Relaxed point defects in LiZnGeVN4 (I-4)

Each is one defect in a periodic cell, named by the atoms that it adds and removes. Nearby atoms may have rearranged, and its site needn't be the most stable one. Unless it was free, the lattice is the bulk crystal's, which may come from another functional.

Zn in place of one N atom (Ge10Li10N39V10Zn11, charge +4, atomic moments summing to 0.7 μB), loosely relaxed in r2SCAN+rVV10:
80
Lattice="-4.5462 0 8.5439 -9.0924 4.5462 0 -6.8193 -6.8193 -4.2719" pbc="T T T"
N -12.54 -3.483 -3.284
Zn -11.244 0.049 -2.164
Zn -11.261 -4.624 -2.112
Ge -9.136 -2.202 -2.145
Zn -7.233 -4.34 -1.938
Ge -13.382 -2.706 -1.922
Zn -13.925 -0.255 -1.856
N -7.926 -5.886 -1.062
N -5.681 -3.265 -1.072
N -7.914 -1.296 -1.055
N -3.377 -1.278 -1.058
N -10.239 1.32 -1.054
N -14.801 -3.352 -1.047
N -10.266 -3.213 -1.045
N -12.511 -1.282 -1.036
Li -9.132 -4.555 0.023
V -15.907 -2.304 0.002
V -11.325 -2.259 0.042
V -6.824 -2.241 0.011
Li -9.073 0.03 -0.001
Li -4.545 0.016 0
V -6.81 2.247 -0.042
V -11.358 2.277 -0.01
Li -13.584 0.002 0.433
N -10.392 -5.713 1.016
N -12.319 -3.358 1.043
N -7.79 -3.382 1.003
N -7.76 1.182 1.035
N -3.199 1.154 1.033
N -10.377 3.371 1.037
N -14.968 -1.202 1.052
N -5.857 -1.172 1.053
N -10.379 -1.143 1.055
N -12.287 1.21 1.093
Ge -11.367 -4.566 2.082
Zn -18.203 -2.293 2.063
Zn -9.055 -2.23 2.103
Ge -15.904 0.018 2.103
Ge -6.812 0.011 2.138
Ge -2.279 -0.045 2.116
Zn -9.111 2.236 2.087
Zn -13.636 -2.294 2.163
Zn -4.546 -2.254 2.155
Ge -11.337 0.022 2.168
N -12.464 -5.5 3.243
N -14.738 -3.603 3.19
N -10.198 -3.555 3.173
N -17.109 -0.951 3.156
N -12.549 -0.954 3.182
N -7.974 -0.975 3.212
N -3.44 -0.975 3.216
N -14.769 0.984 3.198
N -10.174 0.992 3.23
N -5.647 0.988 3.209
V -9.11 -4.532 4.126
Li -15.88 -2.257 4.218
Li -11.39 -2.243 4.244
V -13.64 0.019 4.24
V -13.637 -4.541 4.254
Li -6.795 -2.247 4.254
V -9.077 0.012 4.258
V -4.552 -0.009 4.256
Li -11.371 2.271 4.257
Li -6.799 2.182 4.357
N -12.73 -3.351 5.284
N -14.637 -1.083 5.287
N -10.106 -1.082 5.282
N -5.523 -1.096 5.322
N -12.683 1.113 5.298
N -8.114 1.082 5.339
N -10.05 3.438 5.31
N -8.266 -3.554 5.386
Ge -9.111 -2.134 6.386
Zn -11.394 0.019 6.377
Zn -6.79 0.016 6.426
Ge -9.095 2.249 6.395
Ge -13.628 2.289 6.386
N -10.269 1.28 7.466
N -12.448 3.26 7.474
Li -13.738 4.419 8.451

Zn in place of one V atom (Ge10Li10N40V9Zn11, charge -2, atomic moments summing to 0.8 μB), loosely relaxed in r2SCAN+rVV10:
80
Lattice="-4.5462 0 8.5439 -9.0924 4.5462 0 -6.8193 -6.8193 -4.2719" pbc="T T T"
Li -15.914 -2.274 -4.235
N -12.635 -3.448 -3.281
N -14.575 -1.098 -3.224
Zn -11.367 -4.549 -2.161
Zn -6.838 -4.57 -2.145
Ge -13.668 -2.35 -2.135
Ge -9.098 -2.289 -2.144
Zn -11.38 -0.012 -2.135
N -8.023 -5.718 -1.14
N -14.723 -3.383 -1.131
N -5.718 -3.256 -1.058
N -10.271 -3.244 -1.058
N -12.474 -1.327 -1.071
N -7.93 -1.32 -1.055
N -3.386 -1.302 -1.052
N -10.266 1.292 -1.06
Zn -15.913 -2.251 -0.072
Li -9.084 -4.556 -0.003
Li -13.645 -4.535 -0.009
V -11.377 -2.277 -0.005
V -6.819 -2.291 0.003
Li -13.674 -0.057 0.003
Li -9.096 -0.008 -0.011
Li -4.557 -0.013 -0.016
V -11.378 2.258 0.002
V -6.811 2.26 -0.015
N -10.398 -1.164 1.049
N -5.844 -1.18 1.049
N -7.772 1.127 1.014
N -3.286 1.159 0.993
N -10.437 3.363 1.034
N -10.394 -5.714 1.063
N -12.329 -3.379 1.065
N -7.774 -3.376 1.076
N -12.352 1.145 1.054
N -14.874 -1.152 1.159
Ge -11.363 -4.548 2.145
Zn -9.091 -2.272 2.136
Zn -4.535 -2.271 2.147
Ge -11.362 0.001 2.141
Ge -6.809 0.001 2.13
Ge -2.256 0.06 2.132
Zn -9.07 2.292 2.122
Zn -18.177 -2.267 2.167
Zn -13.634 -2.267 2.151
Ge -15.881 -0.016 2.154
N -12.517 -5.536 3.221
N -14.729 -3.585 3.222
N -10.202 -3.562 3.217
N -17.079 -0.95 3.244
N -7.977 -0.967 3.219
N -3.437 -0.956 3.204
N -10.185 0.975 3.212
N -5.637 0.963 3.216
N -12.502 -0.955 3.257
N -14.734 1 3.258
Li -15.898 -2.268 4.247
V -13.64 -4.56 4.264
V -9.09 -4.535 4.282
Li -11.36 -2.271 4.273
Li -6.816 -2.26 4.28
V -13.626 0.013 4.286
V -9.085 0.008 4.273
V -4.529 -0.001 4.27
Li -11.326 2.32 4.268
N -12.678 -3.417 5.288
N -8.11 -3.421 5.33
N -14.606 -1.1 5.327
N -10.057 -1.11 5.321
N -5.511 -1.103 5.328
N -12.653 1.124 5.334
N -8.126 1.098 5.334
N -10.139 3.421 5.422
Ge -9.094 -2.277 6.413
Zn -11.367 -0.009 6.408
Zn -6.819 0 6.415
Ge -13.641 2.277 6.418
Ge -9.104 2.291 6.409
N -10.258 1.272 7.484
N -12.502 3.245 7.523

Zn in place of one Ge atom (Ge9Li10N40V10Zn11, charge -1, atomic moments summing to 0.7 μB), loosely relaxed in r2SCAN+rVV10:
80
Lattice="-4.5462 0 8.5439 -9.0924 4.5462 0 -6.8193 -6.8193 -4.2719" pbc="T T T"
Li -6.818 -6.816 -4.269
N -12.672 -3.436 -3.227
N -14.63 -1.107 -3.193
Zn -11.367 -4.546 -2.142
Zn -6.831 -4.533 -2.111
Ge -13.649 -2.279 -2.126
Ge -9.1 -2.256 -2.148
Zn -11.367 -0.001 -2.15
N -7.926 -5.831 -1.058
N -14.813 -3.274 -1.079
N -5.706 -3.258 -1.061
N -10.264 -3.243 -1.069
N -12.473 -1.302 -1.056
N -7.922 -1.296 -1.079
N -3.382 -1.298 -1.056
N -10.262 1.303 -1.052
Li -9.073 -4.537 -0.001
V -15.907 -2.286 0.006
V -11.365 -2.276 -0.012
V -6.825 -2.28 0.003
Li -13.66 -0.004 0.008
Li -9.084 -0.006 -0.016
Li -4.548 -0.009 0.012
V -11.367 2.276 -0.005
V -6.819 2.265 0.002
N -10.386 -5.718 1.047
N -12.331 -3.388 1.037
N -7.838 -3.306 0.985
N -14.902 -1.256 0.974
N -10.398 -1.16 1.031
N -12.338 1.176 1.045
N -10.4 3.383 1.047
N -5.841 -1.157 1.065
N -7.784 1.159 1.056
N -3.239 1.169 1.05
Ge -11.364 -4.55 2.122
Zn -18.188 -2.287 2.139
Zn -13.64 -2.27 2.125
Zn -9.091 -2.263 2.129
Zn -4.548 -2.268 2.14
Zn -15.901 0.002 2.145
Ge -11.374 -0.005 2.121
Ge -6.809 -0.01 2.141
Ge -2.262 0.01 2.141
Zn -9.101 2.263 2.126
N -12.526 -5.518 3.213
N -14.737 -3.578 3.222
N -10.193 -3.571 3.188
N -12.515 -0.984 3.199
N -7.987 -0.97 3.225
N -3.43 -0.962 3.221
N -10.202 0.964 3.208
N -5.649 0.976 3.227
N -17.182 -1.009 3.285
N -14.656 1.011 3.29
V -13.631 -4.547 4.271
V -9.11 -4.543 4.291
Li -15.907 -2.259 4.251
Li -11.363 -2.267 4.25
Li -6.81 -2.293 4.26
V -13.627 0.007 4.263
V -9.094 0.001 4.271
V -4.541 -0.003 4.271
Li -11.366 2.267 4.276
Li -6.827 2.276 4.265
N -12.671 -3.431 5.311
N -8.103 -3.431 5.324
N -14.633 -1.105 5.315
N -10.054 -1.109 5.32
N -5.51 -1.099 5.331
N -8.126 1.108 5.325
N -10.073 3.422 5.345
N -12.644 1.103 5.35
Ge -9.089 -2.285 6.406
Zn -11.358 -0.004 6.411
Zn -6.821 0.001 6.407
Ge -13.634 2.263 6.401
Ge -9.097 2.272 6.415
N -10.25 1.293 7.508
N -12.481 3.234 7.504

V in place of one N atom (Ge10Li10N39V11Zn10, charge +2), loosely relaxed in r2SCAN+rVV10:
80
Lattice="-4.5462 0 8.5439 -9.0924 4.5462 0 -6.8193 -6.8193 -4.2719" pbc="T T T"
N -12.592 -3.547 -3.253
Zn -7.009 -4.588 -2.33
Ge -13.647 -2.4 -2.293
Zn -11.339 -4.597 -2.092
Ge -9.112 -2.277 -2.133
Zn -11.127 0.03 -2.101
V -13.716 -0.063 -1.953
N -7.924 -5.85 -1.09
N -14.786 -3.261 -1.095
N -5.632 -3.281 -1.06
N -10.287 -3.227 -1.051
N -7.902 -1.343 -1.061
N -12.505 -1.225 -1.037
N -3.344 -1.215 -1.016
N -10.198 1.345 -1.011
Li -9.103 -4.556 -0.018
V -15.908 -2.29 -0.043
V -11.386 -2.273 0.002
V -6.827 -2.303 0.014
Li -9.064 -0.015 0.023
Li -4.561 0.03 0.028
V -6.798 2.217 -0.029
V -11.34 2.296 0.018
Li -13.621 0.007 0.487
N -10.398 -5.699 1.039
N -12.344 -3.365 1.048
N -7.794 -3.407 1.036
N -7.774 1.139 1.043
N -14.989 -1.202 1.071
N -10.387 -1.182 1.051
N -5.864 -1.2 1.051
N -12.283 1.215 1.099
N -3.244 1.156 1.054
N -10.375 3.388 1.059
Ge -11.369 -4.537 2.125
Zn -18.182 -2.28 2.092
Zn -9.096 -2.29 2.139
Ge -11.324 -0.005 2.143
Ge -6.821 -0.021 2.143
Ge -2.292 -0.019 2.137
Zn -9.075 2.253 2.117
Zn -13.656 -2.295 2.152
Zn -4.557 -2.266 2.176
Ge -15.959 -0.038 2.158
N -12.506 -5.504 3.239
N -14.773 -3.599 3.178
N -10.243 -3.56 3.238
N -12.543 -0.955 3.185
N -7.983 -1.003 3.223
N -3.446 -0.979 3.225
N -14.775 0.954 3.211
N -10.173 0.979 3.217
N -5.661 0.951 3.226
N -17.097 -1.028 3.256
V -13.686 -4.557 4.241
V -9.137 -4.571 4.237
V -13.635 0.006 4.25
V -9.076 0.006 4.25
Li -11.37 2.265 4.245
Li -15.901 -2.304 4.264
Li -11.397 -2.271 4.264
Li -6.806 -2.275 4.292
V -4.546 -0.002 4.276
Li -6.81 2.273 4.25
N -12.751 -3.401 5.261
N -14.597 -1.116 5.306
N -10.106 -1.081 5.298
N -5.514 -1.102 5.338
N -12.685 1.116 5.31
N -8.111 1.099 5.3
N -10.073 3.435 5.275
N -8.156 -3.465 5.459
Ge -9.071 -2.058 6.429
Zn -11.41 0.006 6.393
Zn -6.787 0.046 6.393
Ge -13.602 2.308 6.41
Ge -9.115 2.263 6.359
N -10.261 1.267 7.444
N -12.437 3.271 7.51
Li -4.641 -0.081 8.461

V in place of one N atom (Ge10Li10N39V11Zn10, charge +4, atomic moments summing to 1.7 μB), loosely relaxed in r2SCAN+rVV10:
80
Lattice="-4.5462 0 8.5439 -9.0924 4.5462 0 -6.8193 -6.8193 -4.2719" pbc="T T T"
N -12.588 -3.507 -3.266
Ge -13.654 -2.448 -2.248
Zn -11.343 -4.592 -2.111
Zn -7.141 -4.459 -2.057
Ge -9.119 -2.249 -2.14
Zn -11.11 0.04 -2.127
V -13.689 -0.036 -1.865
N -7.939 -5.882 -1.055
N -14.797 -3.285 -1.085
N -5.652 -3.288 -1.064
N -10.298 -3.211 -1.058
N -7.9 -1.325 -1.058
N -12.53 -1.223 -1.047
N -3.357 -1.227 -1.028
N -10.204 1.346 -1.023
Li -9.137 -4.559 -0.007
V -15.91 -2.316 -0.018
V -11.37 -2.274 0.014
V -6.838 -2.262 0.026
Li -9.063 0.013 0.015
Li -4.554 0.033 0.033
V -6.798 2.227 -0.034
V -11.342 2.292 0.011
Li -13.585 -0.03 0.582
N -10.388 -5.712 1.025
N -7.804 -3.402 1.008
N -10.393 -1.171 1.036
N -7.771 1.157 1.039
N -12.329 -3.362 1.052
N -14.982 -1.219 1.07
N -5.873 -1.196 1.061
N -12.276 1.219 1.1
N -3.226 1.167 1.059
N -10.381 3.381 1.057
Ge -11.381 -4.574 2.086
Zn -18.191 -2.307 2.053
Zn -9.082 -2.262 2.103
Ge -15.922 -0.005 2.11
Ge -6.825 0.001 2.146
Ge -2.296 -0.033 2.133
Zn -9.089 2.244 2.103
Zn -13.65 -2.311 2.17
Zn -4.55 -2.259 2.175
Ge -11.321 0.007 2.154
N -14.747 -3.618 3.193
N -10.196 -3.603 3.201
N -17.103 -0.975 3.199
N -12.542 -0.958 3.173
N -7.989 -1.002 3.208
N -3.446 -0.985 3.225
N -14.774 0.961 3.198
N -10.167 0.983 3.221
N -5.654 0.961 3.218
N -12.474 -5.508 3.252
V -9.137 -4.607 4.163
Li -15.887 -2.302 4.243
Li -11.396 -2.267 4.245
V -13.631 0.008 4.237
V -9.073 0.008 4.247
Li -11.367 2.261 4.248
V -13.654 -4.556 4.261
Li -6.794 -2.26 4.267
V -4.552 -0.01 4.263
Li -6.807 2.254 4.261
N -12.716 -3.383 5.288
N -14.608 -1.117 5.286
N -10.124 -1.089 5.277
N -5.52 -1.101 5.331
N -12.689 1.11 5.301
N -8.107 1.085 5.309
N -10.056 3.418 5.3
N -8.209 -3.524 5.437
Ge -9.083 -2.037 6.408
Zn -11.405 0.023 6.385
Zn -6.78 0.041 6.402
Ge -9.098 2.24 6.384
Ge -13.604 2.307 6.398
N -10.259 1.262 7.459
N -12.432 3.272 7.495
Li -4.666 -0.13 8.44

V in place of one N atom (Ge10Li10N39V11Zn10, charge +6), loosely relaxed in r2SCAN+rVV10:
80
Lattice="-4.5462 0 8.5439 -9.0924 4.5462 0 -6.8193 -6.8193 -4.2719" pbc="T T T"
N -12.589 -3.459 -3.27
Ge -13.674 -2.486 -2.22
Zn -11.339 -4.58 -2.125
Ge -9.105 -2.236 -2.142
Zn -11.073 0.035 -2.148
Zn -7.184 -4.434 -1.976
V -13.639 -0.024 -1.732
N -7.941 -5.901 -1.054
N -14.807 -3.3 -1.078
N -5.661 -3.325 -1.063
N -10.299 -3.194 -1.065
N -7.877 -1.317 -1.064
N -3.375 -1.252 -1.053
N -12.52 -1.169 -1.001
N -10.206 1.347 -1.036
Li -9.146 -4.561 -0.014
V -15.924 -2.322 -0.002
V -11.335 -2.277 0.041
V -6.832 -2.238 0.038
Li -9.045 0.04 0
Li -4.552 0.032 0.027
V -6.798 2.243 -0.039
V -11.348 2.286 0.001
Li -13.569 -0.054 0.749
N -10.373 -5.713 1.014
N -7.809 -3.399 0.983
N -10.384 -1.143 1.018
N -7.763 1.18 1.035
N -12.314 -3.348 1.066
N -14.994 -1.23 1.075
N -5.879 -1.191 1.076
N -12.271 1.23 1.109
N -3.22 1.173 1.054
N -10.394 3.376 1.051
Zn -18.205 -2.338 2.016
Ge -11.385 -4.592 2.055
Zn -9.048 -2.23 2.068
Ge -15.925 0.016 2.088
Ge -6.82 0.03 2.149
Ge -2.306 -0.041 2.125
Zn -9.102 2.243 2.088
Zn -13.65 -2.319 2.186
Zn -4.551 -2.252 2.187
Ge -11.308 0.024 2.166
N -14.727 -3.631 3.199
N -10.137 -3.593 3.153
N -7.989 -0.987 3.196
N -3.448 -0.984 3.227
N -17.126 -0.938 3.175
N -12.544 -0.949 3.151
N -14.784 0.961 3.19
N -10.156 0.993 3.228
N -5.646 0.983 3.213
N -12.427 -5.506 3.269
V -9.235 -4.697 4.102
Li -15.871 -2.299 4.235
Li -11.414 -2.258 4.227
Li -6.782 -2.243 4.234
V -13.629 0.009 4.225
V -9.066 0.011 4.249
Li -11.367 2.261 4.249
V -13.633 -4.554 4.272
V -4.556 -0.008 4.254
Li -6.803 2.246 4.275
N -12.694 -3.385 5.306
N -14.603 -1.127 5.272
N -10.144 -1.101 5.252
N -5.524 -1.095 5.324
N -12.692 1.107 5.291
N -8.101 1.078 5.322
N -10.049 3.407 5.314
N -8.313 -3.655 5.47
Ge -9.114 -2.033 6.385
Zn -11.4 0.041 6.378
Zn -6.776 0.035 6.409
Ge -9.09 2.229 6.4
Ge -13.608 2.306 6.38
N -10.26 1.264 7.472
N -12.434 3.273 7.481
Li -13.803 4.352 8.397

V in place of one N atom (Ge10Li10N39V11Zn10, charge +3, atomic moments summing to 0.8 μB), loosely relaxed in r2SCAN+rVV10:
80
Lattice="-4.5462 0 8.5439 -9.0924 4.5462 0 -6.8193 -6.8193 -4.2719" pbc="T T T"
N -12.61 -3.521 -3.246
Ge -13.69 -2.435 -2.251
Zn -11.349 -4.593 -2.105
Zn -7.114 -4.485 -2.132
Ge -9.123 -2.257 -2.136
Zn -11.116 0.052 -2.132
V -13.694 -0.054 -1.939
N -7.927 -5.876 -1.072
N -14.8 -3.303 -1.06
N -5.659 -3.296 -1.107
N -10.291 -3.225 -1.054
N -7.902 -1.337 -1.056
N -12.51 -1.23 -1.079
N -3.356 -1.223 -1.018
N -10.199 1.348 -1.018
Li -9.121 -4.561 -0.009
V -15.911 -2.315 -0.016
V -11.381 -2.275 -0.002
V -6.831 -2.287 0.016
Li -9.066 -0.001 0.015
Li -4.558 0.03 0.032
V -6.803 2.224 -0.025
V -11.341 2.293 0.012
Li -13.592 -0.033 0.507
N -10.39 -5.705 1.035
N -12.334 -3.363 1.044
N -7.794 -3.407 1.022
N -10.394 -1.176 1.031
N -7.776 1.143 1.041
N -14.981 -1.214 1.069
N -5.87 -1.205 1.051
N -12.285 1.211 1.09
N -3.234 1.164 1.06
N -10.376 3.382 1.058
Ge -11.369 -4.552 2.106
Zn -18.182 -2.284 2.092
Zn -9.095 -2.273 2.116
Ge -15.933 -0.026 2.14
Ge -11.326 -0.002 2.143
Ge -6.824 -0.013 2.142
Ge -2.294 -0.03 2.133
Zn -9.088 2.24 2.111
Zn -13.652 -2.307 2.163
Zn -4.55 -2.266 2.17
N -12.488 -5.502 3.245
N -14.76 -3.612 3.189
N -10.229 -3.567 3.223
N -17.08 -1.011 3.238
N -12.542 -0.959 3.176
N -7.988 -1.004 3.213
N -3.445 -0.986 3.224
N -14.767 0.961 3.204
N -10.176 0.976 3.216
N -5.657 0.95 3.22
V -9.103 -4.543 4.187
V -13.628 0.009 4.242
V -9.075 0.008 4.247
Li -11.369 2.261 4.249
V -13.667 -4.557 4.254
Li -15.899 -2.307 4.264
Li -11.397 -2.262 4.257
Li -6.788 -2.258 4.275
V -4.545 -0.006 4.27
Li -6.806 2.248 4.267
N -12.736 -3.382 5.273
N -14.601 -1.113 5.293
N -10.116 -1.079 5.287
N -5.513 -1.097 5.338
N -12.684 1.113 5.309
N -8.112 1.088 5.311
N -10.07 3.424 5.3
N -8.152 -3.464 5.438
Ge -9.068 -2.047 6.403
Zn -11.406 0.015 6.395
Zn -6.782 0.043 6.403
Ge -9.109 2.246 6.379
Ge -13.599 2.311 6.405
N -10.261 1.264 7.461
N -12.435 3.273 7.506
Li -4.648 -0.099 8.456

V in place of one N atom (Ge10Li10N39V11Zn10, charge +1, atomic moments summing to 0.9 μB), loosely relaxed in r2SCAN+rVV10:
80
Lattice="-4.5462 0 8.5439 -9.0924 4.5462 0 -6.8193 -6.8193 -4.2719" pbc="T T T"
N -12.594 -3.549 -3.251
Zn -7.001 -4.596 -2.341
Ge -13.651 -2.381 -2.305
Zn -11.34 -4.596 -2.092
Ge -9.114 -2.272 -2.136
Zn -11.147 0.026 -2.109
V -13.722 -0.058 -1.921
N -7.927 -5.848 -1.088
N -14.783 -3.258 -1.101
N -10.285 -3.23 -1.056
N -7.918 -1.323 -1.079
N -5.637 -3.265 -1.039
N -12.498 -1.234 -1.022
N -3.341 -1.216 -1.016
N -10.203 1.34 -1.014
Li -13.631 -4.542 -0.023
Li -9.096 -4.549 -0.01
V -15.906 -2.29 -0.046
V -11.384 -2.278 0.004
V -6.837 -2.286 0.007
Li -9.064 -0.016 0.018
Li -4.563 0.024 0.029
V -6.799 2.218 -0.027
V -11.34 2.296 0.018
Li -13.624 0.014 0.495
N -10.398 -5.705 1.04
N -12.349 -3.371 1.045
N -10.382 -1.18 1.048
N -7.774 1.141 1.045
N -7.795 -3.404 1.052
N -14.985 -1.208 1.063
N -5.843 -1.188 1.066
N -12.279 1.217 1.102
N -3.247 1.153 1.054
N -10.372 3.39 1.059
Ge -11.361 -4.53 2.127
Zn -18.175 -2.281 2.096
Zn -13.656 -2.297 2.148
Zn -9.092 -2.298 2.14
Ge -11.32 -0.01 2.141
Ge -6.814 -0.026 2.14
Ge -2.291 -0.018 2.139
Zn -9.073 2.255 2.119
Zn -4.561 -2.26 2.172
Ge -15.971 -0.043 2.156
N -12.507 -5.503 3.237
N -14.775 -3.598 3.178
N -10.245 -3.553 3.223
N -17.095 -1.043 3.241
N -12.539 -0.959 3.184
N -7.986 -0.995 3.228
N -3.441 -0.978 3.23
N -14.77 0.949 3.208
N -10.174 0.979 3.216
N -5.662 0.956 3.232
V -13.688 -4.559 4.24
V -13.637 0.004 4.246
Li -11.371 2.263 4.245
V -9.132 -4.567 4.255
Li -15.908 -2.302 4.259
Li -11.389 -2.276 4.265
Li -6.812 -2.283 4.287
V -9.077 0.006 4.253
V -4.548 -0.003 4.277
N -12.753 -3.404 5.259
N -14.606 -1.116 5.299
N -10.098 -1.081 5.303
N -5.518 -1.108 5.336
N -12.684 1.116 5.307
N -8.106 1.1 5.302
N -10.071 3.426 5.268
N -8.155 -3.457 5.456
Ge -9.075 -2.073 6.438
Zn -11.41 0.004 6.393
Zn -6.786 0.044 6.393
Ge -13.606 2.302 6.407
Ge -9.114 2.263 6.358
N -10.26 1.268 7.445
N -12.442 3.266 7.507
Li -4.633 -0.075 8.463

V in place of one N atom (Ge10Li10N39V11Zn10, charge +5, atomic moments summing to 0.9 μB), loosely relaxed in r2SCAN+rVV10:
80
Lattice="-4.5462 0 8.5439 -9.0924 4.5462 0 -6.8193 -6.8193 -4.2719" pbc="T T T"
N -12.603 -3.472 -3.263
Ge -13.688 -2.462 -2.231
Zn -11.084 0.068 -2.174
Zn -11.35 -4.584 -2.122
Ge -9.117 -2.24 -2.143
Zn -7.19 -4.442 -2.005
V -13.649 -0.03 -1.762
N -7.939 -5.902 -1.061
N -14.802 -3.3 -1.072
N -5.679 -3.307 -1.118
N -10.297 -3.209 -1.062
N -7.893 -1.323 -1.059
N -12.51 -1.194 -1.043
N -3.374 -1.241 -1.04
N -10.202 1.351 -1.032
Li -9.144 -4.567 -0.007
V -15.922 -2.325 -0.005
V -11.344 -2.284 0.031
V -6.836 -2.254 0.026
Li -9.054 0.027 0.003
Li -4.558 0.028 0.026
V -6.802 2.237 -0.035
V -11.346 2.291 -0.001
Li -13.548 -0.092 0.709
N -10.382 -5.713 1.025
N -7.805 -3.406 0.994
N -10.385 -1.159 1.022
N -7.769 1.166 1.036
N -10.388 3.379 1.05
N -12.309 -3.358 1.064
N -14.992 -1.231 1.076
N -5.882 -1.2 1.064
N -12.274 1.22 1.094
N -3.231 1.17 1.056
Zn -18.196 -2.312 2.048
Ge -11.371 -4.585 2.091
Zn -9.07 -2.259 2.099
Ge -15.923 0.001 2.105
Ge -6.825 0.013 2.147
Ge -2.307 -0.04 2.125
Zn -9.096 2.245 2.091
Zn -13.648 -2.326 2.185
Zn -4.549 -2.258 2.174
Ge -11.309 0.018 2.157
N -14.745 -3.624 3.197
N -10.173 -3.601 3.206
N -17.112 -0.956 3.2
N -12.541 -0.954 3.153
N -7.991 -0.997 3.201
N -3.452 -0.987 3.223
N -14.773 0.961 3.192
N -10.163 0.994 3.219
N -5.652 0.97 3.213
N -12.465 -5.508 3.259
V -9.146 -4.618 4.17
Li -15.886 -2.298 4.241
Li -11.404 -2.262 4.236
Li -6.782 -2.25 4.249
V -13.624 0.009 4.226
V -9.07 0.015 4.242
Li -11.371 2.263 4.247
V -13.651 -4.557 4.266
V -4.554 -0.007 4.259
Li -6.799 2.245 4.275
N -12.713 -3.382 5.293
N -14.603 -1.121 5.273
N -10.135 -1.085 5.258
N -5.522 -1.095 5.326
N -12.689 1.109 5.295
N -8.107 1.083 5.314
N -10.059 3.411 5.31
N -8.218 -3.556 5.451
Ge -9.079 -2.035 6.363
Zn -11.401 0.031 6.383
Zn -6.781 0.039 6.405
Ge -9.099 2.232 6.392
Ge -13.603 2.311 6.386
N -10.262 1.264 7.469
N -12.434 3.273 7.489
Li -4.691 -0.158 8.414

V in place of one Li atom (Ge10Li9N40V11Zn10, charge +4), loosely relaxed in r2SCAN+rVV10:
80
Lattice="-4.5462 0 8.5439 -9.0924 4.5462 0 -6.8193 -6.8193 -4.2719" pbc="T T T"
N -14.751 -1.263 -3.271
N -12.683 -3.427 -3.246
Zn -11.366 -4.544 -2.141
Ge -13.624 -2.338 -2.06
Ge -9.107 -2.247 -2.124
Zn -11.37 -0.028 -2.15
Zn -6.87 -4.509 -2.044
N -5.711 -3.269 -1.054
N -10.29 -3.232 -1.07
N -12.503 -1.284 -1.056
N -3.369 -1.342 -1.082
N -10.264 1.308 -1.053
N -7.914 -5.838 -1.004
N -14.804 -3.272 -1.006
N -7.926 -1.306 -1.046
Li -9.086 -4.506 -0.009
V -15.901 -2.281 0.045
V -11.38 -2.274 -0.001
V -6.824 -2.278 0.003
Li -13.64 0.014 0.022
Li -9.084 -0.011 -0.001
Li -4.565 -0.02 -0.01
V -11.362 2.276 -0.034
V -6.826 2.275 0.019
N -10.377 -5.722 0.999
N -10.404 -1.179 1.038
N -5.854 -1.17 1.042
N -3.226 1.159 1.03
N -10.251 3.529 0.989
N -12.345 -3.4 1.068
N -7.794 -3.375 1.061
N -14.938 -1.178 1.077
N -12.278 1.225 1.053
N -7.763 1.19 1.064
Ge -11.296 -4.533 2.057
Zn -9.085 -2.257 2.126
Zn -4.557 -2.269 2.122
Zn -18.148 -2.22 2.059
Ge -15.894 0.021 2.132
Ge -11.348 -0.002 2.132
Ge -6.816 -0.027 2.141
Zn -13.614 -2.258 2.154
Ge -2.275 0.061 2.199
Zn -9.04 2.231 2.221
N -14.682 -3.617 3.225
N -10.202 -3.587 3.233
N -12.521 -0.951 3.214
N -8 -0.964 3.228
N -3.411 -0.989 3.183
N -17.098 -0.944 3.212
N -14.73 0.977 3.22
N -10.194 0.985 3.208
N -5.637 0.966 3.194
N -12.376 -5.662 3.263
V -9.1 -4.556 4.248
Li -6.847 -2.295 4.242
V -4.538 -0.012 4.226
V -13.622 -4.552 4.295
Li -15.884 -2.257 4.26
Li -11.38 -2.256 4.27
V -13.621 0.015 4.267
V -9.102 0.002 4.278
Li -6.811 2.244 4.297
Li -11.351 2.273 4.276
N -12.697 -3.462 5.343
N -8.172 -3.497 5.328
N -14.598 -1.088 5.315
N -10.075 -1.096 5.325
N -5.538 -1.107 5.265
N -12.645 1.133 5.342
N -8.121 1.105 5.349
N -10.062 3.436 5.371
Zn -6.859 -0.056 6.319
Ge -13.706 2.253 6.325
Ge -9.135 -2.286 6.392
Zn -11.382 -0.011 6.418
Ge -9.086 2.264 6.429
N -10.308 1.336 7.502
N -12.627 3.378 7.538
V -13.635 4.543 8.536
